Relaxed point defects in HgIn4Se3 (Pmn21)

Each is one defect in a periodic cell, named by the atoms that it adds and removes. Nearby atoms may have rearranged, and its site needn't be the most stable one. Unless it was free, the lattice is the bulk crystal's, which may come from another functional.

Hg in place of one In atom (Hg7In23Se18, charge +1), relaxed in r2SCAN+rVV10:
48
Lattice="0 8.0859 -6.993 9.1193 0 -6.993 -9.1193 -8.0859 -6.993" pbc="T T T"
Hg 0.283 1.052 -18.131
Se -0.128 -1.888 -17.146
Se 2.516 2.956 -17.131
In -4.651 -1.123 -14.665
In -0.055 -1.491 -14.488
In 2.28 2.717 -14.472
In -2.086 2.773 -14.541
In -2.056 -5.264 -14.434
Hg 0.072 1.165 -14.048
Hg 0.042 -6.929 -13.903
Se 2.2 -2.791 -13.664
Se -2.352 -2.705 -13.666
Se -4.47 1.742 -13.687
Se 4.666 1.738 -13.689
Se 6.77 5.343 -13.701
In 0.156 1.115 -11.212
In -4.541 -6.584 -10.964
In -4.513 1.524 -10.962
In 4.561 1.487 -10.979
In -2.563 -2.817 -10.896
In -6.859 -2.725 -10.944
In 2.268 -2.628 -10.946
In 6.608 5.229 -10.936
In 2.278 5.432 -10.939
Hg 4.521 -1.163 -10.511
Hg -4.687 -1.127 -10.507
Hg 4.516 6.934 -10.503
Se -2.257 -5.364 -10.275
Se -0.14 -1.731 -10.161
Se -2.172 2.684 -10.214
Se 6.868 2.667 -10.2
Se 2.375 2.859 -10.177
Se -6.763 -5.281 -10.132
In -4.612 -1.123 -7.678
In 4.47 -1.121 -7.68
In -0.048 -1.495 -7.454
In 2.268 2.696 -7.456
In -6.886 -5.366 -7.395
In -2.048 2.783 -7.443
In -0.06 6.611 -7.44
Hg 0.086 1.145 -6.968
Se -2.323 -2.757 -6.703
Se 2.193 -2.812 -6.667
Se 4.662 1.739 -6.697
Se 2.184 5.258 -6.676
In 0.093 1.138 -4.155
In -2.491 -2.845 -3.942
Se -0.125 -1.725 -3.173

In in place of one Se atom (Hg6In25Se17, charge +1), relaxed in r2SCAN+rVV10:
48
Lattice="0 8.0859 -6.993 9.1193 0 -6.993 -9.1193 -8.0859 -6.993" pbc="T T T"
In 0.017 1.143 -18.343
Se -0.045 -1.661 -17.19
Se 2.266 2.68 -17.216
In -4.658 -1.29 -14.651
In -2.067 -5.404 -14.594
In -0.01 -1.601 -14.47
In 2.072 2.471 -14.404
Hg 0.117 -6.926 -14.161
In -1.909 2.514 -14.207
Se 2.244 -2.995 -13.763
Se 6.788 5.268 -13.814
Se -2.305 -2.847 -13.726
Se -4.463 1.529 -13.72
Se 4.643 1.681 -13.747
Hg 0.155 0.81 -13.294
In 2.194 -2.906 -11.066
In -6.751 -2.578 -11.081
In 4.433 1.62 -11.075
In 2.276 5.773 -11.128
In -4.525 1.398 -10.992
In 6.628 5.335 -11.031
In -4.276 -6.459 -10.874
In -2.036 -2.679 -10.936
In 0.202 1.86 -10.738
Hg -4.401 -1.291 -10.561
Hg 4.604 7.057 -10.455
Se -6.567 -5.165 -10.36
Hg 4.094 -0.979 -10.436
Se 6.768 2.733 -10.374
Se -2.331 2.897 -10.219
Se -1.96 -5.252 -10.097
In 0.24 -0.953 -10.066
Se 2.482 3.241 -10.126
In -6.761 -5.548 -7.684
In -4.692 -1.157 -7.737
Hg 0.115 0.919 -7.725
In -0.091 6.601 -7.667
In 4.361 -1.233 -7.623
In 2.332 2.516 -7.378
In -2.033 2.656 -7.438
Se 1.997 -2.937 -6.788
Se 2.107 5.152 -6.79
Se -2.591 -2.93 -6.7
Se 4.754 1.598 -6.631
In -0.334 -1.512 -6.504
In 0.126 1.349 -4.518
In -2.86 -2.674 -3.968
Se -0.325 -1.619 -3.527

In in place of one Se atom (Hg6In25Se17, charge +3), relaxed in r2SCAN+rVV10:
48
Lattice="0 8.0859 -6.993 9.1193 0 -6.993 -9.1193 -8.0859 -6.993" pbc="T T T"
In -0.053 1.123 -18.11
Se -0.026 -1.682 -16.999
Se 2.261 2.628 -17.02
In -4.681 -1.228 -14.651
In -2.052 -5.393 -14.44
In -0.056 -1.714 -14.278
In 2.122 2.629 -14.255
In -2.024 2.52 -14.127
Hg 0.065 -6.974 -13.893
Se 4.629 1.804 -13.745
Se 6.77 5.374 -13.715
Se 2.203 -3.108 -13.644
Se -2.443 -2.825 -13.632
Se -4.527 1.485 -13.57
Hg 0.172 0.909 -13.388
In 2.189 5.867 -11.276
In 4.628 1.613 -11.084
In -6.814 -2.768 -10.957
In 0.164 -1.089 -10.977
In -4.443 -6.654 -10.907
In 2.424 -2.975 -10.914
In 6.752 5.23 -10.926
In -2.31 -2.81 -10.794
In -4.474 1.41 -10.84
Hg 4.322 -0.998 -10.49
Hg 4.622 6.828 -10.468
Hg -4.586 -1.273 -10.367
Se -6.807 -5.383 -10.327
In 0.441 1.699 -10.257
Se 7.045 2.607 -10.323
Se -2.186 2.903 -10.305
Se 2.666 3.296 -10.254
Se -2.153 -5.375 -9.995
In -0.403 -1.407 -7.67
In 4.377 -1.232 -7.668
In -6.842 -5.642 -7.587
In -4.869 -1.156 -7.534
In 2.463 2.678 -7.55
In -2.171 2.854 -7.528
In -0.055 6.602 -7.526
Hg 0.087 1.363 -7.301
Se 1.861 -2.795 -6.915
Se -2.519 -2.849 -6.836
Se 4.688 1.579 -6.667
Se 2.164 5.2 -6.705
In 0.108 1.122 -4.474
In -2.635 -2.645 -4.107
Se -0.244 -1.485 -3.32

In in place of one Se atom (Hg6In25Se17, charge -1), relaxed in r2SCAN+rVV10:
48
Lattice="0 8.0859 -6.993 9.1193 0 -6.993 -9.1193 -8.0859 -6.993" pbc="T T T"
In 0.108 0.984 -18.232
Se -0.182 -1.915 -16.883
In -4.655 -1.311 -14.854
In 2.203 2.363 -14.944
In -1.635 2.683 -14.447
In -1.838 -5.299 -14.338
Hg 0.622 -6.685 -14.122
Hg 0.293 0.538 -14.082
In 0.021 -2.172 -13.97
Se -3.994 1.254 -13.664
Se 4.713 2.008 -13.734
Se 6.936 5.4 -13.741
Se -2.588 -2.749 -13.544
In 2.592 -3.079 -12.914
In 2.258 5.6 -11.352
In 0.117 1.315 -11.284
In -4.356 -6.651 -11.145
In 4.541 1.564 -11.052
In 6.692 5.188 -10.965
In -6.905 -2.697 -10.895
Hg 4.268 -1.147 -10.929
In -4.464 1.375 -10.933
Se 2.376 -4.997 -10.676
In -2.822 -2.748 -10.699
Hg 4.59 6.869 -10.69
Se -2.115 -5.377 -10.287
Se 2.42 3.041 -10.298
Se -6.537 -5.325 -10.211
Se 6.904 2.606 -10.184
Se -2.195 2.787 -10.233
Se -0.456 -1.389 -10.076
In 2.045 -2.309 -9.81
Hg -4.974 -1.114 -9.822
In 4.4 -1.129 -7.576
In 2.403 2.752 -7.59
In -6.106 -5.381 -7.487
In 0.019 6.787 -7.534
In -1.874 2.813 -7.447
In -0.403 -1.39 -7.326
Se 1.73 -3.108 -7.08
In -4.802 -0.851 -7.034
Hg 0.298 1.198 -6.952
Se -2.561 -2.828 -6.79
Se 4.8 1.82 -6.838
Se 2.206 5.287 -6.668
In 0.159 1.152 -4.147
In -2.626 -2.755 -4.008
Se -0.174 -1.668 -3.331

In in place of one Se atom (Hg6In25Se17, charge +2, atomic moments summing to 0.5 μB), relaxed in r2SCAN+rVV10:
48
Lattice="0 8.0859 -6.993 9.1193 0 -6.993 -9.1193 -8.0859 -6.993" pbc="T T T"
In 0.014 1.099 -18.206
Se -0.039 -1.672 -17.062
Se 2.265 2.615 -17.075
In -4.675 -1.243 -14.633
In -2.05 -5.391 -14.51
In -0.045 -1.617 -14.315
In 2.074 2.481 -14.275
In -1.909 2.491 -14.129
Hg 0.082 -6.952 -13.991
Se 2.21 -3.076 -13.68
Se -2.415 -2.84 -13.677
Se 4.635 1.743 -13.745
Se 6.773 5.383 -13.737
Se -4.471 1.52 -13.639
Hg 0.172 0.846 -13.1
In 2.198 5.809 -11.252
In 4.515 1.62 -11.073
In 2.354 -2.976 -10.96
In -6.819 -2.73 -10.979
In -2.296 -2.81 -10.855
In -4.492 1.396 -10.919
In 6.697 5.288 -10.935
In -4.352 -6.609 -10.845
In 0.126 -1.078 -10.675
Hg 4.252 -1.004 -10.51
Hg -4.572 -1.276 -10.432
Hg 4.567 6.884 -10.441
Se -6.725 -5.332 -10.341
In 0.282 1.757 -10.262
Se 6.909 2.654 -10.339
Se -2.3 2.943 -10.278
Se 2.566 3.274 -10.183
Se -2.023 -5.359 -10.017
In 4.387 -1.224 -7.687
In -6.806 -5.613 -7.614
In -4.805 -1.195 -7.597
In -0.058 6.613 -7.609
In -2.173 2.845 -7.502
In -0.268 -1.403 -7.396
In 2.471 2.631 -7.448
Hg 0.085 1.344 -7.304
Se -2.454 -2.881 -6.869
Se 1.951 -2.898 -6.885
Se 2.15 5.199 -6.719
Se 4.747 1.563 -6.626
In 0.072 1.194 -4.426
In -2.691 -2.62 -4.155
Se -0.269 -1.533 -3.406

In in place of one Hg atom (Hg5In25Se18, charge +1), relaxed in r2SCAN+rVV10:
48
Lattice="0 8.0859 -6.993 9.1193 0 -6.993 -9.1193 -8.0859 -6.993" pbc="T T T"
In 0.121 1.208 -18.023
Se 2.329 2.786 -17.165
Se -0.083 -1.533 -17.117
In -4.658 -1.191 -14.671
In -2.1 -5.347 -14.492
In -0.06 -1.51 -14.371
In 2.26 2.61 -14.399
In -2.061 2.735 -14.339
Hg 0.071 1.124 -13.905
In 0.076 -6.92 -13.822
Se 2.162 -2.9 -13.714
Se -2.332 -2.809 -13.694
Se -4.502 1.683 -13.7
Se 4.686 1.714 -13.667
Se 6.799 5.376 -13.712
In 0.102 1.176 -11.101
In -4.471 -6.604 -10.988
In 2.289 -2.688 -10.98
In -6.835 -2.575 -10.965
In -4.536 1.452 -10.988
In 4.63 1.482 -10.963
In 2.283 5.429 -10.994
In -2.444 -2.819 -10.9
In 6.651 5.401 -10.917
Hg -4.57 -1.195 -10.491
Hg 4.474 -1.172 -10.486
Hg 4.45 6.931 -10.49
Se -6.711 -5.204 -10.254
Se -2.139 -5.41 -10.156
Se -0.085 -1.713 -10.178
Se -2.258 2.722 -10.206
Se 6.933 2.776 -10.232
Se 2.412 2.862 -10.218
In -4.65 -1.143 -7.67
In 4.439 -1.138 -7.667
In -6.839 -5.439 -7.57
In -0.065 -1.517 -7.466
In 2.242 2.671 -7.491
In -0.064 6.585 -7.521
In -2.037 2.776 -7.422
Hg 0.078 1.126 -7.011
Se 2.157 -2.868 -6.715
Se -2.353 -2.749 -6.707
Se 4.664 1.736 -6.703
Se 2.135 5.27 -6.71
In 0.131 1.178 -4.208
In -2.505 -2.777 -3.914
Se -0.1 -1.691 -3.204

In in place of one Hg atom (Hg5In25Se18, charge -1), relaxed in r2SCAN+rVV10:
48
Lattice="0 8.0859 -6.993 9.1193 0 -6.993 -9.1193 -8.0859 -6.993" pbc="T T T"
In 0.176 1.151 -17.198
Se -0.142 -1.936 -17.122
Se 2.595 3.006 -17.105
In -4.686 -1.252 -14.693
In -0.114 -1.585 -14.387
In -2.082 2.784 -14.369
In -1.993 -5.492 -14.318
Hg 0.108 1.131 -14.34
In 2.354 2.684 -14.326
Se 2.155 -2.992 -13.785
Se -2.422 -2.885 -13.72
Se -4.475 1.652 -13.687
Se 4.817 1.745 -13.688
Se 6.776 5.353 -13.739
In 0.094 -6.944 -13.066
In 0.252 1.096 -11.334
In 2.273 -2.652 -11.114
In -4.5 -6.617 -11.003
In -4.45 1.571 -10.974
In 4.715 1.553 -10.979
In -6.858 -2.719 -10.943
In -2.668 -2.744 -10.948
In 6.627 5.206 -10.947
In 2.248 5.642 -10.95
Hg -4.771 -1.055 -10.49
Hg 4.334 -1.056 -10.546
Hg 4.581 6.923 -10.505
Se -2.126 2.813 -10.376
Se 2.505 3.008 -10.369
Se -0.164 -1.859 -10.348
Se -6.788 -5.349 -10.184
Se -2.365 -5.267 -10.171
Se 7.046 2.64 -10.132
In -0.078 -1.482 -7.683
In 4.411 -1.175 -7.733
In -4.667 -1.13 -7.666
In 2.275 2.663 -7.677
In -1.94 2.805 -7.577
In -6.958 -5.622 -7.44
In -0.06 6.728 -7.345
Hg 0.139 1.123 -7.118
Se 2.115 -2.759 -6.691
Se -2.335 -2.668 -6.733
Se 4.631 1.674 -6.737
Se 2.141 5.208 -6.712
In 0.124 1.155 -4.32
In -2.577 -2.657 -3.908
Se -0.158 -1.521 -3.081
